Relaxed structures from a DFT study of Mg on Zn's site next to Na on Zn's site in ZnO (P63mc)

They can include metastable forms, forms that only their symmetry keeps from distorting, and reference structures, such as a clean host or a free molecule. Many lattices were held, and may come from another functional. Learned potentials proposed many of the starting structures, and made any amorphous part.

A supercell with the defect (1 Mg, 1 Na, 70 O and 68 Zn atoms, charge -1), relaxed in r2SCAN:
140
Lattice="0 11.2078 -5.2115 8.0885 -8.4059 -5.2115 -8.0885 -8.4059 -5.2115" pbc="T T T"
O -0.021 -9.38 -13.662
O -0.164 -3.636 -13.721
Zn 0.016 -7.488 -13.041
Zn -1.626 -4.66 -13.038
Na 1.618 -4.676 -13.026
Zn -3.235 -1.871 -13.043
Zn -0.016 -1.857 -13.031
Zn 3.25 -1.859 -13.033
O 0.003 -13.059 -11.074
O -1.621 -10.28 -11.052
O 1.618 -10.274 -11.053
O -3.236 -7.47 -11.052
O -0.003 -7.485 -11.052
O 3.238 -7.485 -11.052
O -1.625 -4.67 -11.051
O -3.237 -1.868 -11.06
O -4.85 0.932 -11.076
O -0.006 -1.859 -11.044
O 3.242 -1.859 -11.045
O -1.62 0.939 -11.043
O 1.618 0.935 -11.046
O 4.856 0.94 -11.043
O 1.618 -4.672 -10.832
Mg -6.471 1.845 -10.452
Zn -0.001 -14.934 -10.424
Zn -1.61 -12.148 -10.413
Zn 1.618 -12.145 -10.418
Zn -0.002 -9.347 -10.425
Zn -1.608 -6.535 -10.434
Zn 1.617 -6.546 -10.413
Zn -3.237 -3.733 -10.435
Zn -0.003 -3.734 -10.412
Zn 3.239 -3.734 -10.413
Zn -4.848 -0.925 -10.424
Zn -1.624 -0.933 -10.424
Zn 1.618 -0.942 -10.428
Zn 4.858 -0.933 -10.424
Zn -3.247 1.869 -10.422
Zn 0 1.867 -10.42
Zn 3.236 1.867 -10.42
Zn 6.484 1.869 -10.422
O -3.239 -9.329 -8.457
O -4.858 -6.534 -8.452
O -1.617 -6.541 -8.453
O 4.852 -6.541 -8.453
O -6.471 -3.731 -8.459
O -3.232 -3.747 -8.456
O 6.468 -3.747 -8.456
O -4.832 -0.973 -8.452
O -6.471 1.674 -8.545
O 1.617 4.673 -8.457
O -4.689 4.77 -8.51
O -1.641 -12.103 -8.442
O 1.618 -12.131 -8.44
O -0.002 -9.34 -8.445
O 3.237 -9.34 -8.445
O 1.618 -6.564 -8.414
O -0.022 -3.725 -8.412
O 3.259 -3.725 -8.412
O -1.616 -0.932 -8.444
O 1.618 -0.936 -8.445
O 4.852 -0.931 -8.444
O -3.234 1.864 -8.443
O 0.004 1.861 -8.441
O 3.232 1.861 -8.44
O 6.47 1.864 -8.443
O -1.579 4.67 -8.444
O 4.815 4.668 -8.444
Zn 1.618 -4.672 -7.87
Zn -4.843 -10.281 -7.831
Zn -1.627 -10.253 -7.809
Zn 1.618 -10.272 -7.816
Zn 4.859 -10.253 -7.809
Zn -3.239 -7.466 -7.828
Zn -0.007 -7.475 -7.813
Zn 3.242 -7.474 -7.81
Zn -4.857 -4.661 -7.831
Zn -1.623 -4.681 -7.811
Zn 4.861 -4.681 -7.812
Zn -6.469 -1.861 -7.824
Zn -3.224 -1.885 -7.818
Zn -0.001 -1.862 -7.81
Zn 3.236 -1.863 -7.812
Zn 6.458 -1.885 -7.817
Zn -4.87 0.918 -7.828
Zn -1.624 0.937 -7.819
Zn 1.618 0.927 -7.817
Zn 4.86 0.937 -7.819
Zn -3.224 3.745 -7.827
Zn 0.013 3.731 -7.819
Zn 3.218 3.731 -7.819
Zn -1.622 6.536 -7.831
Zn 1.619 6.541 -7.83
O -3.23 -7.481 -5.862
O 6.466 -7.481 -5.862
O -4.857 -4.654 -5.863
O 1.617 -4.672 -5.866
O 1.618 6.547 -5.851
O -0.003 9.338 -5.865
O -6.471 -7.486 -5.829
O -0.004 -7.476 -5.833
O 3.24 -7.476 -5.832
O -1.627 -4.678 -5.834
O 4.862 -4.678 -5.833
O -3.232 -1.874 -5.841
O 0.002 -1.864 -5.832
O 3.233 -1.863 -5.832
O -1.616 0.937 -5.84
O 1.617 0.932 -5.839
O -3.227 3.736 -5.839
O 0.007 3.736 -5.841
O 3.229 3.735 -5.841
O -1.617 6.538 -5.849
Zn -4.852 -6.528 -5.213
Zn -1.63 -6.546 -5.204
Zn 1.618 -6.533 -5.228
Zn 4.866 -6.547 -5.204
Zn -3.244 -3.744 -5.201
Zn 0.001 -3.744 -5.235
Zn 3.234 -3.744 -5.234
Zn -4.851 -0.94 -5.214
Zn -1.621 -0.933 -5.219
Zn 1.618 -0.932 -5.2
Zn 4.857 -0.933 -5.218
Zn -3.245 1.87 -5.223
Zn 0.001 1.87 -5.216
Zn 3.235 1.869 -5.216
Zn -1.616 4.673 -5.223
Zn 1.618 4.683 -5.221
Zn -0.004 7.481 -5.213
O 0.003 -3.738 -3.253
O 3.233 -3.738 -3.253
O -3.213 -3.697 -3.231
O -1.615 -0.923 -3.246
O 1.618 -0.929 -3.223
O 0.006 1.872 -3.24
Zn -0.01 -1.877 -2.623
Zn -1.613 0.94 -2.617
Zn 1.619 0.945 -2.591
Zn 0.004 3.744 -2.618
